Relaxed structures from a DFT study of these cases:
- a Si dangling bond (backed by three C) with added F near the interface of SiO2 on 4H-SiC(1-100)
- a Si dangling bond (backed by three C) near the interface of SiO2 on 4H-SiC(1-100)

They can include metastable forms and reference structures, such as a clean host or a free molecule. Learned potentials proposed many of the starting structures, and made any amorphous part.

A periodic cell (C80FH3O69Si112, charge +1, net moment 1 μB), relaxed in r2SCAN:
265
Lattice="12.3112 0 0 0 10.0772 0 -0.1149 0.7693 25.09" pbc="T T T"
Si 7.635 5.152 0.163
Si 4.542 5.275 0.165
C 7.794 7.06 0.175
C 1.503 7.185 0.237
C 4.629 7.191 0.151
H 3.051 10.033 0.172
Si 1.497 5.295 0.308
C 10.748 7.011 0.348
Si 10.763 5.122 0.383
C 6.093 4.577 1.047
Si 6.11 2.691 1.135
Si 3.042 2.785 1.117
C 9.169 4.538 1.123
Si 3.071 7.768 1.134
Si 6.171 7.782 1.071
Si -0.001 2.65 1.156
Si 9.197 2.689 1.224
C 0.004 4.542 1.179
C 3.05 4.68 1.184
Si 9.225 7.78 1.217
Si 12.3 7.774 1.186
C 3.059 9.635 1.196
C 12.247 9.643 1.192
C 6.186 9.657 1.158
C 9.209 9.656 1.177
Si 1.514 0.2 2.043
Si 4.605 0.209 2.024
C 1.543 2.092 2.031
C 4.566 2.105 2.004
Si 7.677 0.195 2.094
Si 10.74 0.193 2.1
C 7.647 2.088 2.07
C 10.757 2.085 2.072
Si 6.123 5.219 2.872
Si 9.192 5.214 2.918
Si 3.059 5.254 2.946
C 3.067 7.143 2.919
C 6.164 7.12 2.856
C 9.219 7.112 2.945
C 12.293 7.107 2.939
Si -0.015 5.207 2.955
Si 1.526 2.711 3.817
Si 4.583 2.714 3.799
Si 7.663 2.709 3.832
Si 10.753 2.707 3.837
C 1.525 4.601 3.842
C 4.599 4.605 3.805
C 7.657 4.598 3.8
C 10.739 4.597 3.818
Si 7.672 7.744 3.822
Si 10.761 7.742 3.846
Si 1.526 7.755 3.828
Si 4.612 7.759 3.79
C 1.512 9.641 3.821
C 4.609 9.646 3.804
C 7.682 9.629 3.848
C 10.748 9.627 3.855
Si -0.019 0.191 4.728
Si 3.059 0.191 4.703
Si 6.134 0.193 4.714
Si 9.215 0.188 4.741
C -0.018 2.087 4.712
C 3.056 2.086 4.701
C 6.124 2.086 4.694
C 9.212 2.085 4.72
Si 1.515 5.231 5.62
Si 4.599 5.232 5.585
Si 7.668 5.23 5.59
Si 10.745 5.23 5.602
C 1.519 7.126 5.607
C 4.608 7.129 5.574
C 7.678 7.122 5.592
C 10.754 7.12 5.612
Si -0.026 2.712 6.489
Si 3.051 2.711 6.476
Si 6.133 2.709 6.465
Si 9.217 2.711 6.497
C 3.062 4.601 6.496
C 6.13 4.597 6.468
C 9.212 4.6 6.486
C 12.277 4.601 6.501
Si -0.022 7.748 6.509
Si 3.066 7.748 6.487
Si 9.216 7.749 6.499
Si 6.141 7.751 6.48
C -0.022 9.635 6.5
C 3.056 9.636 6.481
C 6.141 9.637 6.484
C 9.221 9.637 6.508
C 4.597 2.083 7.333
C 1.505 2.085 7.362
C 7.672 2.085 7.359
C 10.758 2.093 7.401
Si 1.515 10.267 7.382
Si 4.597 10.265 7.362
Si 7.679 10.269 7.38
Si 10.758 10.271 7.404
Si 6.129 5.23 8.24
C 6.152 7.122 8.247
Si 3.061 5.228 8.287
Si 9.214 5.234 8.27
Si 12.269 5.231 8.288
C -0.031 7.123 8.292
C 3.068 7.123 8.272
C 9.217 7.126 8.272
Si 1.494 2.703 9.135
Si 4.599 2.71 9.089
Si 7.67 2.713 9.13
C 7.662 4.6 9.106
Si 4.628 7.737 9.15
C 4.604 9.621 9.128
Si 10.76 2.718 9.193
C 1.496 4.593 9.155
C 4.615 4.599 9.173
C 10.733 4.609 9.217
Si 1.52 7.748 9.162
Si 7.682 7.754 9.159
Si 10.737 7.753 9.192
C 1.509 9.634 9.16
C 7.687 9.639 9.151
C 10.763 9.642 9.181
C 3.059 2.052 9.922
C 6.117 2.075 9.969
C 9.203 2.084 10.03
Si 3.067 10.232 10.018
Si 6.135 10.268 10.006
C -0.008 2.102 10.116
Si -0.017 10.274 10.094
Si 9.224 10.277 10.057
Si 1.489 5.24 10.926
Si 7.651 5.242 10.854
C 1.524 7.13 10.938
C 4.67 7.119 10.935
C 7.686 7.139 10.942
Si 4.651 5.226 10.99
Si 10.726 5.261 11.027
C 10.717 7.153 10.999
Si 3.041 2.706 11.622
Si 6.068 2.683 11.721
Si 9.22 2.688 11.801
C 3.039 4.593 11.754
C 9.121 4.566 11.791
Si 3.115 7.702 11.785
Si -0.025 7.766 11.82
Si 6.179 7.805 11.841
C 3.08 9.574 11.8
C 6.144 9.681 11.773
C 9.227 9.697 11.847
Si -0.01 2.759 11.935
C 6.212 4.554 11.868
C -0.04 4.652 11.935
Si 9.181 7.819 11.886
C -0.015 9.629 11.887
C 4.52 2.094 12.601
C 7.607 2.119 12.649
C 1.618 2.05 12.66
C 10.739 2.088 12.727
Si 1.571 10.221 12.698
Si 4.596 10.28 12.666
Si 7.657 10.326 12.691
Si 10.768 10.291 12.805
O 8.704 4.943 13.16
O 3.287 6.93 13.238
O 12.243 7.107 13.32
Si 7.154 4.46 13.537
Si 2.994 5.34 13.465
O 6.387 7.489 13.466
O 8.977 7.557 13.515
Si 0.083 5.51 13.627
H 10.672 2.481 13.752
O 7.326 2.84 13.889
O 2.125 2.521 13.957
Si 3.769 2.777 14.14
H 4.63 9.821 14.069
O 1.565 5.248 14.203
O 1.722 9.706 14.222
O 7.615 9.712 14.202
O 4.01 4.404 14.333
Si 7.659 8.081 14.349
O 10.823 9.825 14.373
O 11.375 5.086 14.801
O 6.646 5.122 14.881
O 4.205 2.075 15.5
O 2.79 7.737 15.748
Si 1.755 8.993 15.67
O 7.648 7.794 15.938
Si 11.185 9.402 15.904
O 0.232 8.509 15.964
O 11.02 3.087 16.444
Si 11.326 4.676 16.367
Si 6.101 5.163 16.404
O 5.067 6.411 16.472
O 9.95 8.662 16.603
O 2.271 10.105 16.742
O 11.513 0.605 16.814
Si 3.977 7.526 16.848
Si 4.19 2.838 16.932
O 5.481 3.782 16.972
O 2.947 3.862 17.087
O 0.441 4.93 17.132
O 10.111 5.443 17.084
O 4.609 9.027 17.118
Si 8.504 8.336 17.247
O 7.41 5.27 17.294
Si 11.695 2.032 17.471
O 0.933 2.424 17.718
Si 3.567 10.154 17.73
Si 1.526 3.93 17.834
O 4.157 1.574 17.949
Si 8.797 5.526 18.026
O 7.767 9.625 17.957
O 3.23 7.102 18.229
O 8.68 7.136 18.359
O 11.022 2.154 18.929
O 8.899 4.355 19.162
O 3.136 9.601 19.194
O 1.801 4.345 19.371
Si 8.012 10.193 19.49
Si 3.297 8.025 19.562
O 9.588 9.784 19.614
O 7.882 1.772 19.776
O 4.778 7.806 20.16
Si 8.557 3.229 20.312
O 11.673 8.146 20.36
Si 11.279 2.164 20.529
O 2.064 7.609 20.493
O 7.019 9.293 20.469
Si 10.675 9.385 20.733
Si 1.201 4.339 20.869
O 0.199 3.08 21.018
O 11.551 10.719 21.03
O 9.896 2.769 21.108
O 0.379 5.73 21.078
Si 0.591 7.336 21.083
Si 6.092 8.059 21.051
O 6.865 6.635 21.207
O 7.765 4.156 21.428
O 2.44 4.143 21.936
O 9.689 9.025 21.964
Si 7.77 5.634 22.117
O 9.183 6.47 22.254
O 5.522 8.339 22.539
O 0.594 7.9 22.593
Si 9.356 7.889 23.017
O 2.949 8.946 23.109
Si 2.754 4.505 23.477
Si 1.417 8.791 23.636
Si 4.489 8.927 23.604
O 4.108 5.415 23.748
O 7.328 5.472 23.69
O 0.789 10.307 23.689
O 4.968 10.495 23.741
O 7.656 0.891 23.856
O 10.51 0.861 23.894
O 1.477 5.427 23.904
O 8.011 8.256 23.917
F 10.739 5.367 23.978
O 10.609 8.088 24.052
Si 6.18 1.118 24.547
Si 12 1.043 24.559
Si 9.081 1.205 24.59
O 2.87 3.263 24.563
O 5.974 2.727 24.745
O -0.077 2.658 24.767
O 9.085 2.822 24.814

A periodic cell (C80FH3O69Si112), relaxed in r2SCAN:
265
Lattice="12.3112 0 0 0 10.0772 0 -0.1149 0.7693 25.09" pbc="T T T"
Si 7.561 5.144 0.179
Si 10.647 5.053 0.214
Si 4.521 5.294 0.174
C 7.637 7.048 0.187
C 4.621 7.206 0.153
H 3.075 10.059 0.18
Si 1.494 5.349 0.299
C 1.644 7.229 0.26
Si 6.093 2.683 1.133
Si 12.294 2.703 1.121
Si 3.037 2.818 1.126
C 9.109 4.52 1.095
C 6.045 4.564 1.063
C 12.25 4.627 1.101
Si 9.133 7.711 1.099
Si 3.135 7.801 1.148
Si 6.138 7.777 1.063
Si 0.164 7.891 1.129
C 9.222 9.621 1.149
Si 9.165 2.686 1.215
C 3.03 4.703 1.184
C -0.004 9.727 1.213
C 3.077 9.672 1.209
C 6.182 9.658 1.153
Si 4.619 0.229 2.027
C 4.555 2.119 2.01
C 10.745 2.1 2.043
C 1.53 2.156 2.025
Si 7.685 0.177 2.075
Si 10.749 0.196 2.074
Si 1.541 0.269 2.053
C 7.632 2.073 2.066
Si 6.102 5.224 2.873
Si 9.177 5.218 2.88
Si 12.265 5.248 2.893
Si 3.046 5.279 2.943
C 6.142 7.125 2.857
C 9.21 7.113 2.882
C 3.073 7.167 2.928
C 12.279 7.15 2.856
Si 1.511 2.749 3.808
Si 4.575 2.729 3.798
Si 7.654 2.713 3.819
Si 10.745 2.723 3.81
C 1.493 4.638 3.814
C 4.58 4.618 3.806
C 7.646 4.602 3.783
C 10.727 4.615 3.783
Si 7.672 7.742 3.787
Si 1.519 7.782 3.798
Si 4.612 7.772 3.797
Si 10.744 7.757 3.781
C 7.68 9.629 3.836
C 10.743 9.642 3.833
C 1.516 9.67 3.818
C 4.608 9.661 3.808
Si 3.058 0.209 4.699
Si 6.136 0.201 4.703
Si 9.212 0.197 4.72
Si 12.286 0.208 4.709
C 3.042 2.107 4.693
C 6.117 2.095 4.688
C 9.207 2.095 4.703
C 12.282 2.107 4.696
Si 4.587 5.244 5.58
Si 7.661 5.237 5.57
Si 10.735 5.243 5.57
Si 1.496 5.252 5.596
C 1.505 7.147 5.583
C 4.601 7.14 5.578
C 7.674 7.129 5.569
C 10.747 7.135 5.567
Si 3.04 2.725 6.466
Si 6.126 2.719 6.455
Si 9.211 2.72 6.481
Si 12.273 2.726 6.474
C 3.043 4.617 6.482
C 6.121 4.607 6.456
C 9.206 4.61 6.466
C 12.263 4.616 6.481
Si 3.056 7.761 6.473
Si 6.141 7.759 6.466
Si 9.212 7.757 6.469
Si 12.275 7.762 6.481
C 3.05 9.65 6.476
C 6.138 9.646 6.476
C 9.216 9.646 6.492
C 12.28 9.65 6.485
C 4.587 2.094 7.322
C 7.667 2.094 7.348
C 1.493 2.097 7.351
C 10.749 2.103 7.389
Si 1.505 10.279 7.368
Si 4.593 10.275 7.35
Si 7.676 10.277 7.367
Si 10.751 10.281 7.388
Si 6.123 5.237 8.227
C 6.147 7.13 8.237
Si 3.048 5.238 8.273
Si 9.208 5.241 8.252
Si 12.257 5.241 8.27
C 3.057 7.133 8.261
C 9.212 7.135 8.252
C 12.27 7.134 8.271
Si 1.484 2.711 9.124
Si 4.592 2.717 9.077
Si 7.664 2.719 9.12
C 1.484 4.601 9.143
C 7.656 4.607 9.092
Si 4.622 7.745 9.136
Si 1.508 7.756 9.146
Si 7.678 7.76 9.146
C 1.499 9.642 9.149
C 4.598 9.629 9.117
C 7.682 9.646 9.141
Si 10.749 2.725 9.182
C 4.605 4.607 9.159
C 10.725 4.617 9.203
Si 10.729 7.761 9.175
C 10.755 9.65 9.17
C 3.05 2.059 9.91
C 6.108 2.082 9.957
C 9.195 2.091 10.021
Si 3.059 10.238 10.003
Si 6.129 10.274 9.994
Si 9.217 10.284 10.046
C -0.018 2.107 10.106
Si -0.025 10.28 10.082
Si 7.646 5.244 10.843
Si 1.479 5.244 10.915
C 1.513 7.135 10.928
C 4.665 7.124 10.925
C 7.681 7.143 10.935
Si 4.645 5.23 10.976
Si 10.715 5.267 11.015
C 10.709 7.16 10.987
Si 3.033 2.708 11.61
Si 6.064 2.686 11.713
C 3.031 4.596 11.741
Si 9.208 2.694 11.797
C 9.118 4.571 11.776
Si 3.108 7.706 11.769
Si -0.035 7.767 11.812
Si 6.176 7.81 11.836
C 3.073 9.577 11.787
C 6.138 9.684 11.763
C 9.219 9.702 11.838
Si -0.019 2.76 11.926
C 6.203 4.56 11.856
C -0.05 4.654 11.926
Si 9.174 7.825 11.877
C -0.022 9.631 11.882
C 1.608 2.056 12.645
C 4.512 2.098 12.591
C 7.6 2.125 12.632
C 10.732 2.091 12.721
Si 1.567 10.228 12.684
Si 4.589 10.284 12.651
Si 7.647 10.337 12.677
Si 10.76 10.293 12.796
O 8.692 4.956 13.148
O 3.28 6.932 13.222
O 12.219 7.099 13.313
Si 2.986 5.341 13.449
Si 7.148 4.46 13.526
O 6.391 7.505 13.469
O 8.977 7.572 13.513
Si 0.072 5.501 13.62
H 10.666 2.486 13.745
O 2.115 2.529 13.948
O 7.304 2.846 13.885
Si 3.76 2.778 14.129
H 4.622 9.824 14.054
O 1.559 5.257 14.193
O 1.729 9.723 14.215
O 7.612 9.73 14.194
O 3.998 4.407 14.327
Si 7.664 8.101 14.351
O 10.816 9.806 14.364
O 11.385 5.05 14.81
O 6.637 5.128 14.872
O 4.189 2.071 15.491
O 2.821 7.742 15.714
Si 1.774 8.989 15.652
O 0.255 8.485 15.936
Si 11.21 9.383 15.885
O 7.675 7.834 15.952
Si 11.336 4.652 16.382
Si 6.105 5.146 16.398
O 11.017 3.068 16.509
O 5.073 6.396 16.495
O 9.998 8.644 16.631
O 2.282 10.084 16.748
O 11.569 0.596 16.769
Si 3.975 7.513 16.843
Si 4.19 2.82 16.928
O 5.481 3.765 16.963
O 2.947 3.839 17.105
O 0.452 4.915 17.139
O 10.12 5.423 17.096
O 4.619 9.006 17.132
O 7.422 5.247 17.28
Si 8.549 8.323 17.274
Si 11.705 1.99 17.503
Si 3.573 10.13 17.742
O 0.928 2.419 17.779
O 4.165 1.552 17.945
Si 1.531 3.924 17.86
Si 8.801 5.492 18.032
O 7.893 9.616 18.051
O 3.175 7.097 18.198
O 8.693 7.103 18.365
O 11.02 1.986 18.962
O 8.89 4.312 19.164
O 3.142 9.571 19.205
O 1.813 4.361 19.388
Si 3.282 7.984 19.555
Si 8.008 10.144 19.614
O 7.892 1.733 19.84
O 9.503 9.655 19.99
O 4.773 7.713 20.101
Si 8.564 3.204 20.344
O 11.691 8.122 20.432
O 2.068 7.569 20.51
O 6.928 9.267 20.503
Si 11.289 2.099 20.561
Si 1.204 4.317 20.886
O 0.216 3.041 20.981
Si 10.712 9.307 20.99
O 9.921 2.76 21.114
O 0.379 5.7 21.122
Si 0.607 7.305 21.141
Si 6.044 7.989 21.053
O 6.854 6.587 21.202
O 11.555 10.688 21.152
O 7.773 4.129 21.452
O 2.438 4.123 21.955
Si 7.74 5.606 22.156
O 9.14 6.442 22.348
O 10.02 8.869 22.385
O 5.415 8.246 22.507
O 0.616 7.882 22.645
O 2.947 8.992 23.086
Si 9.292 7.771 23.294
Si 2.75 4.524 23.491
Si 4.476 8.917 23.602
O 7.247 5.432 23.709
Si 1.439 8.816 23.664
O 0.819 10.339 23.693
O 5.013 10.467 23.703
O 7.671 0.89 23.839
O 4.103 5.433 23.751
O 10.537 0.906 23.912
F 10.696 5.012 23.939
O 1.482 5.465 23.896
O 7.799 8.227 23.875
Si 6.195 1.105 24.539
Si 12.032 1.077 24.565
Si 9.091 1.204 24.587
O 2.867 3.284 24.574
O -0.048 2.697 24.744
O 5.962 2.713 24.744
O 9.051 2.818 24.809
O 11.417 8.335 24.914
C 10.194 7.627 24.962

A periodic cell (C80FH3O69Si112), relaxed in HSE06:
265
Lattice="12.3112 0 0 0 10.0772 0 -0.1149 0.7693 25.09" pbc="T T T"
Si 7.634 5.167 0.189
Si 4.537 5.276 0.184
C 7.771 7.072 0.211
C 4.616 7.191 0.167
H 3.045 10.026 0.189
Si 1.492 5.294 0.331
C 1.501 7.182 0.255
Si 10.763 5.137 0.412
C 10.747 7.021 0.377
Si 3.037 2.784 1.132
C 9.165 4.538 1.138
C 6.087 4.575 1.059
Si 3.067 7.76 1.143
Si 6.174 7.768 1.067
Si -0.006 2.644 1.173
Si 6.107 2.689 1.151
Si 9.194 2.69 1.24
C 0.001 4.534 1.196
C 3.046 4.677 1.198
Si 9.221 7.752 1.212
Si 12.289 7.757 1.193
C 3.053 9.628 1.212
C 9.201 9.647 1.199
C 12.243 9.634 1.212
C 6.177 9.652 1.177
Si 4.602 0.202 2.034
C 1.54 2.085 2.042
C 4.56 2.1 2.014
Si 1.509 0.191 2.055
Si 7.674 0.186 2.104
Si 10.732 0.182 2.11
C 7.642 2.083 2.08
C 10.752 2.078 2.084
Si 6.119 5.216 2.881
Si 9.188 5.211 2.929
C 3.062 7.137 2.929
C 6.157 7.115 2.864
Si 12.295 5.201 2.967
Si 3.055 5.25 2.959
C 9.216 7.106 2.961
C 12.293 7.1 2.953
Si 1.522 2.704 3.823
Si 4.579 2.708 3.804
Si 7.659 2.704 3.837
Si 10.75 2.701 3.843
C 4.595 4.599 3.812
C 7.652 4.592 3.807
C 10.736 4.59 3.825
Si 1.521 7.746 3.832
Si 7.671 7.734 3.82
Si 10.755 7.731 3.846
Si 4.612 7.751 3.791
C 1.508 9.634 3.831
C 4.603 9.639 3.813
C 1.522 4.595 3.851
C 7.676 9.622 3.857
C 10.743 9.619 3.864
Si 3.056 0.183 4.704
Si 6.131 0.186 4.714
Si 9.21 0.18 4.74
Si 12.288 0.183 4.728
C -0.022 2.08 4.715
C 3.052 2.079 4.704
C 6.119 2.079 4.695
C 9.208 2.078 4.722
Si 1.512 5.226 5.623
Si 4.595 5.226 5.587
Si 7.664 5.225 5.59
Si 10.742 5.224 5.603
C 1.516 7.119 5.613
C 4.604 7.123 5.577
C 7.673 7.116 5.595
C 10.751 7.114 5.616
Si -0.031 2.706 6.486
Si 3.047 2.704 6.473
Si 6.129 2.703 6.46
Si 9.214 2.705 6.494
C 3.058 4.595 6.497
C 6.125 4.591 6.466
C 9.209 4.594 6.484
C 12.273 4.595 6.5
Si -0.026 7.741 6.506
Si 3.064 7.741 6.485
Si 6.138 7.744 6.476
Si 9.212 7.742 6.494
C -0.026 9.629 6.5
C 3.051 9.63 6.481
C 6.136 9.631 6.483
C 9.217 9.631 6.507
C 4.593 2.077 7.325
C 1.501 2.079 7.356
C 7.668 2.079 7.352
C 10.754 2.087 7.396
Si 1.511 10.261 7.375
Si 4.593 10.259 7.354
Si 7.675 10.263 7.372
Si 10.755 10.266 7.397
Si 6.125 5.224 8.233
C 6.147 7.116 8.243
Si 3.057 5.222 8.282
Si 9.211 5.228 8.262
Si 12.263 5.225 8.282
C -0.035 7.118 8.289
C 3.064 7.117 8.27
C 9.214 7.12 8.268
Si 1.489 2.697 9.124
Si 4.596 2.705 9.076
Si 7.667 2.708 9.118
C 1.491 4.587 9.147
C 7.659 4.595 9.093
Si 4.625 7.731 9.14
Si 7.678 7.748 9.149
C 4.599 9.615 9.118
C 7.684 9.633 9.142
Si 10.755 2.713 9.183
C 4.611 4.593 9.164
C 10.729 4.605 9.21
Si 1.516 7.742 9.152
Si 10.733 7.748 9.183
C 1.504 9.629 9.153
C 10.759 9.637 9.174
C 3.055 2.046 9.904
C 6.112 2.07 9.951
C 9.198 2.08 10.015
Si 3.063 10.226 10.003
Si 6.131 10.264 9.987
Si 9.22 10.275 10.042
C -0.012 2.097 10.103
Si -0.021 10.27 10.082
Si 7.649 5.235 10.838
Si 1.482 5.235 10.913
C 1.519 7.125 10.928
C 4.668 7.113 10.924
C 7.682 7.134 10.931
Si 4.65 5.22 10.974
Si 10.717 5.257 11.016
C 10.711 7.151 10.989
Si 3.037 2.699 11.6
Si 6.069 2.676 11.702
C 3.034 4.587 11.732
Si 9.211 2.687 11.786
C 6.208 4.549 11.845
C 9.119 4.565 11.778
Si 3.112 7.696 11.766
Si -0.03 7.761 11.804
Si 6.178 7.807 11.824
C 3.077 9.568 11.784
C 6.14 9.68 11.752
C 9.223 9.698 11.83
Si -0.011 2.752 11.917
C -0.046 4.648 11.922
Si 9.174 7.822 11.867
C -0.018 9.625 11.877
C 1.617 2.051 12.643
C 4.516 2.093 12.578
C 7.605 2.124 12.626
Si 4.593 10.281 12.639
C 10.737 2.088 12.705
Si 1.572 10.222 12.678
Si 7.65 10.335 12.66
Si 10.764 10.293 12.786
O 8.693 4.944 13.13
O 3.282 6.923 13.217
O 12.234 7.1 13.302
Si 2.986 5.334 13.435
Si 7.152 4.447 13.507
O 6.387 7.509 13.452
O 8.97 7.57 13.497
Si 0.079 5.507 13.609
H 10.67 2.478 13.73
O 2.123 2.525 13.923
O 7.314 2.836 13.863
H 4.632 9.831 14.044
Si 3.761 2.78 14.111
O 1.562 5.249 14.178
O 1.732 9.714 14.206
O 7.61 9.731 14.174
O 3.997 4.404 14.309
Si 7.657 8.105 14.325
O 10.822 9.836 14.36
O 6.623 5.121 14.839
O 11.392 5.093 14.807
O 4.194 2.092 15.478
O 2.795 7.749 15.739
Si 1.765 9.007 15.654
O 7.657 7.833 15.917
Si 11.188 9.421 15.888
O 0.239 8.537 15.952
O 11.03 3.099 16.448
Si 11.345 4.684 16.371
Si 6.106 5.167 16.366
O 5.075 6.417 16.459
O 9.958 8.685 16.601
O 2.291 10.111 16.727
O 11.515 0.625 16.794
Si 3.986 7.534 16.831
Si 4.2 2.845 16.911
O 5.486 3.794 16.949
O 2.957 3.857 17.104
O 0.456 4.929 17.14
O 10.135 5.446 17.1
O 4.624 9.03 17.09
O 7.433 5.271 17.227
Si 8.508 8.356 17.233
Si 11.7 2.04 17.469
O 0.937 2.427 17.718
Si 3.59 10.158 17.705
Si 1.535 3.927 17.845
O 4.189 1.574 17.918
Si 8.795 5.53 18.001
O 7.78 9.637 17.965
O 3.247 7.119 18.215
O 8.671 7.139 18.325
O 11.032 2.151 18.926
O 8.858 4.364 19.141
O 3.169 9.615 19.171
O 1.809 4.335 19.381
Si 3.309 8.04 19.548
Si 8.003 10.203 19.504
O 9.571 9.791 19.648
O 7.87 1.785 19.784
O 4.778 7.805 20.157
Si 8.537 3.253 20.311
O 11.673 8.176 20.384
Si 11.27 2.182 20.528
O 2.054 7.647 20.454
O 6.996 9.307 20.466
Si 10.659 9.399 20.77
Si 1.202 4.351 20.879
O 11.526 0.667 21.046
O 0.184 3.105 21.013
O 9.888 2.804 21.083
O 0.399 5.755 21.058
Si 0.6 7.361 21.082
Si 6.079 8.072 21.066
O 6.856 6.655 21.233
O 7.763 4.188 21.427
O 2.427 4.152 21.956
O 9.681 9.028 21.993
Si 7.769 5.66 22.145
O 9.176 6.49 22.275
O 5.485 8.36 22.534
O 0.634 7.9 22.591
Si 9.354 7.902 23.068
O 2.941 8.978 23.141
Si 2.746 4.511 23.502
Si 4.478 8.936 23.63
O 7.329 5.481 23.712
Si 1.413 8.793 23.663
O 0.768 10.3 23.707
O 4.098 5.416 23.767
O 4.972 10.498 23.763
O 7.653 0.897 23.883
O 10.5 0.861 23.924
O 1.471 5.426 23.926
O 7.996 8.248 23.932
F 10.731 5.362 24.013
O 10.633 8.06 24.058
Si 11.989 1.034 24.588
Si 6.18 1.117 24.575
Si 9.075 1.201 24.624
O 2.864 3.266 24.578
O -0.08 2.647 24.79
O 5.968 2.724 24.765
O 9.082 2.818 24.835
